Relaxed structures from a DFT study of CHCCHC adsorbed on Ir(211)

They can include metastable forms and reference structures, such as a clean host or a free molecule. Learned potentials proposed many of the starting structures, and made any amorphous part.

A slab (C4H2Ir72), relaxed in rev-vdW-DF2 with the first 36 atoms held:
78
Lattice="10.5678 0 0 -2.1136 10.3543 0 0 0 25" pbc="T T F"
Ir 9.511 0.863 6
Ir 7.397 2.589 6
Ir 5.284 4.314 6
Ir 3.17 6.04 6
Ir 1.057 7.766 6
Ir -1.057 9.492 6
Ir 3.523 0 6.788
Ir 1.409 1.726 6.788
Ir -0.705 3.451 6.788
Ir 7.75 5.177 6.788
Ir 5.636 6.903 6.788
Ir 3.523 8.629 6.788
Ir 5.988 0.863 7.575
Ir 3.875 2.589 7.575
Ir 1.761 4.314 7.575
Ir -0.352 6.04 7.575
Ir 8.102 7.766 7.575
Ir 5.988 9.492 7.575
Ir 0 0 8.363
Ir 8.454 1.726 8.363
Ir 6.341 3.451 8.363
Ir 4.227 5.177 8.363
Ir 2.114 6.903 8.363
Ir 0 8.629 8.363
Ir 2.466 0.863 9.151
Ir 0.352 2.589 9.151
Ir 8.806 4.314 9.151
Ir 6.693 6.04 9.151
Ir 4.579 7.766 9.151
Ir 2.466 9.492 9.151
Ir 7.045 0 9.938
Ir 4.932 1.726 9.938
Ir 2.818 3.451 9.938
Ir 0.705 5.177 9.938
Ir -1.409 6.903 9.938
Ir 7.045 8.629 9.938
Ir 9.49 0.855 10.71
Ir 7.38 2.575 10.709
Ir 5.271 4.299 10.716
Ir 3.158 6.025 10.713
Ir 1.049 7.742 10.699
Ir -1.067 9.475 10.71
Ir 1.394 1.714 11.456
Ir 9.849 3.417 11.471
Ir 7.735 5.157 11.462
Ir 5.62 6.879 11.458
Ir 3.51 8.604 11.457
Ir 1.376 10.328 11.475
Ir 6.001 0.868 12.252
Ir 3.875 2.602 12.251
Ir 1.764 4.317 12.257
Ir -0.345 6.058 12.258
Ir 8.115 7.771 12.274
Ir 6.003 9.48 12.271
Ir 8.413 1.749 13.116
Ir 2.107 6.901 13.138
Ir 0.029 8.598 13.08
Ir 8.431 10.342 13.101
Ir 6.338 3.46 13.155
Ir 4.227 5.182 13.172
Ir 8.797 4.309 13.784
Ir 6.658 6.008 13.773
Ir 4.55 7.747 13.772
Ir 2.472 9.48 13.788
Ir 2.502 0.844 13.867
Ir 0.321 2.608 13.909
Ir 4.899 1.658 14.498
Ir 2.805 3.441 14.514
Ir 0.636 5.129 14.506
Ir 4.877 10.286 14.5
Ir 9.102 6.814 14.607
Ir 7.03 8.628 14.579
C 0.674 0.831 14.822
C 8.392 9.223 15.931
C 0.603 0.076 16.031
C 8.337 7.856 16.189
H 1.208 0.347 16.905
H 7.99 7.355 17.099

A slab (C4H2Ir72), relaxed in rev-vdW-DF2 with the first 36 atoms held:
78
Lattice="10.5678 0 0 -2.1136 10.3543 0 0 0 25" pbc="T T F"
Ir 9.511 0.863 6
Ir 7.397 2.589 6
Ir 5.284 4.314 6
Ir 3.17 6.04 6
Ir 1.057 7.766 6
Ir -1.057 9.492 6
Ir 3.523 0 6.788
Ir 1.409 1.726 6.788
Ir -0.705 3.451 6.788
Ir 7.75 5.177 6.788
Ir 5.636 6.903 6.788
Ir 3.523 8.629 6.788
Ir 5.988 0.863 7.575
Ir 3.875 2.589 7.575
Ir 1.761 4.314 7.575
Ir -0.352 6.04 7.575
Ir 8.102 7.766 7.575
Ir 5.988 9.492 7.575
Ir 0 0 8.363
Ir 8.454 1.726 8.363
Ir 6.341 3.451 8.363
Ir 4.227 5.177 8.363
Ir 2.114 6.903 8.363
Ir 0 8.629 8.363
Ir 2.466 0.863 9.151
Ir 0.352 2.589 9.151
Ir 8.806 4.314 9.151
Ir 6.693 6.04 9.151
Ir 4.579 7.766 9.151
Ir 2.466 9.492 9.151
Ir 7.045 0 9.938
Ir 4.932 1.726 9.938
Ir 2.818 3.451 9.938
Ir 0.705 5.177 9.938
Ir -1.409 6.903 9.938
Ir 7.045 8.629 9.938
Ir 9.495 0.849 10.709
Ir 7.375 2.576 10.728
Ir 5.271 4.298 10.726
Ir 3.156 6.02 10.712
Ir 1.042 7.749 10.717
Ir -1.062 9.475 10.713
Ir 7.737 5.165 11.447
Ir 3.507 8.596 11.438
Ir 1.39 1.699 11.467
Ir 9.835 3.439 11.452
Ir 5.614 6.879 11.459
Ir 1.396 10.317 11.477
Ir 1.765 4.324 12.246
Ir 8.102 7.77 12.246
Ir 5.986 0.867 12.261
Ir 3.877 2.593 12.269
Ir -0.359 6.062 12.261
Ir 5.994 9.49 12.256
Ir 10.525 0.041 13.068
Ir 8.432 1.735 13.146
Ir 2.1 6.915 13.116
Ir 6.321 3.452 13.168
Ir 4.226 5.188 13.16
Ir -0.009 8.636 13.237
Ir 0.312 2.614 13.777
Ir 8.775 4.281 13.78
Ir 6.673 6.023 13.772
Ir 4.554 7.751 13.774
Ir 2.377 0.935 13.85
Ir 2.531 9.427 13.866
Ir 2.725 3.483 14.512
Ir 0.634 5.121 14.495
Ir 7.053 8.597 14.546
Ir 4.976 10.278 14.513
Ir 4.884 1.632 14.55
Ir 9.089 6.801 14.562
C -0.543 9.227 15.112
C 3.734 0.111 15.293
C -1.744 8.635 15.626
C 0.295 10.206 15.794
H 2.033 0.342 16.7
H 8.681 8.663 16.72

A slab (C4H2Ir72), relaxed in rev-vdW-DF2 with the first 36 atoms held:
78
Lattice="10.5678 0 0 -2.1136 10.3543 0 0 0 25" pbc="T T F"
Ir 9.511 0.863 6
Ir 7.397 2.589 6
Ir 5.284 4.314 6
Ir 3.17 6.04 6
Ir 1.057 7.766 6
Ir -1.057 9.492 6
Ir 3.523 0 6.788
Ir 1.409 1.726 6.788
Ir -0.705 3.451 6.788
Ir 7.75 5.177 6.788
Ir 5.636 6.903 6.788
Ir 3.523 8.629 6.788
Ir 5.988 0.863 7.575
Ir 3.875 2.589 7.575
Ir 1.761 4.314 7.575
Ir -0.352 6.04 7.575
Ir 8.102 7.766 7.575
Ir 5.988 9.492 7.575
Ir 0 0 8.363
Ir 8.454 1.726 8.363
Ir 6.341 3.451 8.363
Ir 4.227 5.177 8.363
Ir 2.114 6.903 8.363
Ir 0 8.629 8.363
Ir 2.466 0.863 9.151
Ir 0.352 2.589 9.151
Ir 8.806 4.314 9.151
Ir 6.693 6.04 9.151
Ir 4.579 7.766 9.151
Ir 2.466 9.492 9.151
Ir 7.045 0 9.938
Ir 4.932 1.726 9.938
Ir 2.818 3.451 9.938
Ir 0.705 5.177 9.938
Ir -1.409 6.903 9.938
Ir 7.045 8.629 9.938
Ir 9.509 0.862 10.694
Ir 7.387 2.566 10.71
Ir 5.273 4.289 10.702
Ir 3.159 6.03 10.718
Ir 1.041 7.748 10.705
Ir -1.072 9.473 10.716
Ir 7.735 5.151 11.447
Ir 1.388 1.71 11.46
Ir 9.853 3.435 11.463
Ir 5.614 6.885 11.464
Ir 3.508 8.605 11.467
Ir 1.384 10.333 11.454
Ir 1.757 4.314 12.249
Ir 6.014 9.515 12.234
Ir 5.988 0.865 12.255
Ir 3.86 2.615 12.276
Ir -0.314 6.032 12.282
Ir 8.117 7.766 12.256
Ir 8.449 1.718 13.146
Ir 6.322 3.45 13.12
Ir 0.014 8.618 13.125
Ir -2.109 10.346 13.144
Ir 4.247 5.149 13.155
Ir 2.087 6.905 13.272
Ir 2.459 0.839 13.771
Ir 0.295 2.527 13.769
Ir 8.73 4.276 13.759
Ir 6.736 6.022 13.785
Ir 2.436 9.526 13.791
Ir 4.612 7.8 13.882
Ir 4.88 1.665 14.502
Ir 9.111 6.815 14.502
Ir 7.021 8.557 14.494
Ir 4.874 10.308 14.493
Ir 2.782 3.32 14.642
Ir 0.572 5.1 14.602
C 3.496 6.389 14.657
C 3.354 5.505 15.783
C 2.074 4.955 15.95
C 1.359 3.799 16.131
H 4.178 5.349 16.487
H 0.864 3.254 16.929

A slab (C4H2Ir72), relaxed in rev-vdW-DF2 with the first 36 atoms held:
78
Lattice="10.5678 0 0 -2.1136 10.3543 0 0 0 25" pbc="T T F"
Ir 9.511 0.863 6
Ir 7.397 2.589 6
Ir 5.284 4.314 6
Ir 3.17 6.04 6
Ir 1.057 7.766 6
Ir -1.057 9.492 6
Ir 3.523 0 6.788
Ir 1.409 1.726 6.788
Ir -0.705 3.451 6.788
Ir 7.75 5.177 6.788
Ir 5.636 6.903 6.788
Ir 3.523 8.629 6.788
Ir 5.988 0.863 7.575
Ir 3.875 2.589 7.575
Ir 1.761 4.314 7.575
Ir -0.352 6.04 7.575
Ir 8.102 7.766 7.575
Ir 5.988 9.492 7.575
Ir 0 0 8.363
Ir 8.454 1.726 8.363
Ir 6.341 3.451 8.363
Ir 4.227 5.177 8.363
Ir 2.114 6.903 8.363
Ir 0 8.629 8.363
Ir 2.466 0.863 9.151
Ir 0.352 2.589 9.151
Ir 8.806 4.314 9.151
Ir 6.693 6.04 9.151
Ir 4.579 7.766 9.151
Ir 2.466 9.492 9.151
Ir 7.045 0 9.938
Ir 4.932 1.726 9.938
Ir 2.818 3.451 9.938
Ir 0.705 5.177 9.938
Ir -1.409 6.903 9.938
Ir 7.045 8.629 9.938
Ir 9.5 0.849 10.717
Ir 7.391 2.573 10.717
Ir 5.273 4.298 10.704
Ir 3.154 6.028 10.716
Ir 1.039 7.746 10.713
Ir -1.073 9.477 10.707
Ir 1.397 1.707 11.465
Ir 9.847 3.428 11.459
Ir 7.732 5.152 11.465
Ir 5.604 6.888 11.49
Ir 3.496 8.606 11.472
Ir 1.386 10.324 11.451
Ir 5.985 9.481 12.249
Ir 5.99 0.868 12.252
Ir 3.87 2.603 12.262
Ir 1.761 4.313 12.261
Ir -0.332 6.034 12.271
Ir 8.107 7.777 12.253
Ir 6.35 3.448 13.127
Ir 4.268 5.141 13.067
Ir -0.014 8.621 13.105
Ir 0.008 0.003 13.164
Ir 8.459 1.728 13.177
Ir 2.091 6.906 13.169
Ir 2.461 0.82 13.756
Ir 0.33 2.553 13.771
Ir 8.806 4.301 13.78
Ir 6.69 6.041 13.791
Ir 2.462 9.558 13.849
Ir 4.564 7.726 13.948
Ir 7.063 0.023 14.498
Ir 4.881 1.719 14.507
Ir 9.091 6.841 14.504
Ir 7.021 8.562 14.506
Ir 2.849 3.36 14.575
Ir 0.6 5.194 14.631
C 2.729 7.125 15.114
C 3.07 8.451 15.429
C 2.336 4.747 15.672
C 2.205 6.1 16.012
H 3.297 8.796 16.443
H 1.906 6.4 17.023

A slab (C4H2Ir72), relaxed in rev-vdW-DF2 with the first 36 atoms held:
78
Lattice="10.5678 0 0 -2.1136 10.3543 0 0 0 25" pbc="T T F"
Ir 9.511 0.863 6
Ir 7.397 2.589 6
Ir 5.284 4.314 6
Ir 3.17 6.04 6
Ir 1.057 7.766 6
Ir -1.057 9.492 6
Ir 3.523 0 6.788
Ir 1.409 1.726 6.788
Ir -0.705 3.451 6.788
Ir 7.75 5.177 6.788
Ir 5.636 6.903 6.788
Ir 3.523 8.629 6.788
Ir 5.988 0.863 7.575
Ir 3.875 2.589 7.575
Ir 1.761 4.314 7.575
Ir -0.352 6.04 7.575
Ir 8.102 7.766 7.575
Ir 5.988 9.492 7.575
Ir 0 0 8.363
Ir 8.454 1.726 8.363
Ir 6.341 3.451 8.363
Ir 4.227 5.177 8.363
Ir 2.114 6.903 8.363
Ir 0 8.629 8.363
Ir 2.466 0.863 9.151
Ir 0.352 2.589 9.151
Ir 8.806 4.314 9.151
Ir 6.693 6.04 9.151
Ir 4.579 7.766 9.151
Ir 2.466 9.492 9.151
Ir 7.045 0 9.938
Ir 4.932 1.726 9.938
Ir 2.818 3.451 9.938
Ir 0.705 5.177 9.938
Ir -1.409 6.903 9.938
Ir 7.045 8.629 9.938
Ir 9.496 0.847 10.722
Ir 7.382 2.572 10.726
Ir 5.277 4.296 10.701
Ir 3.16 6.02 10.71
Ir 1.036 7.754 10.712
Ir -1.07 9.481 10.707
Ir 1.392 1.707 11.456
Ir 9.846 3.433 11.456
Ir 7.729 5.159 11.459
Ir 5.61 6.883 11.461
Ir 3.488 8.59 11.495
Ir 1.4 10.322 11.489
Ir 3.888 2.598 12.248
Ir 1.761 4.309 12.247
Ir 6.006 0.863 12.26
Ir -0.364 6.04 12.25
Ir 8.11 7.781 12.251
Ir 5.985 9.497 12.251
Ir 10.566 0.002 13.14
Ir 8.463 1.738 13.138
Ir 6.336 3.453 13.138
Ir 4.248 5.175 13.101
Ir -0.001 8.651 13.119
Ir 2.11 6.883 13.181
Ir 2.437 0.863 13.778
Ir 0.338 2.575 13.788
Ir 8.777 4.309 13.79
Ir 6.676 6.038 13.78
Ir 4.579 7.758 13.887
Ir 2.438 9.514 13.921
Ir 4.839 1.753 14.501
Ir 2.774 3.381 14.501
Ir 0.64 5.102 14.519
Ir 9.083 6.854 14.499
Ir 7.043 8.567 14.502
Ir 4.941 10.341 14.541
C 1.899 6.448 15.159
C 3.352 8.253 15.515
C 3.604 9.589 15.87
C 2.559 7.197 16.093
H 3.212 10.067 16.776
H 2.468 7.058 17.175
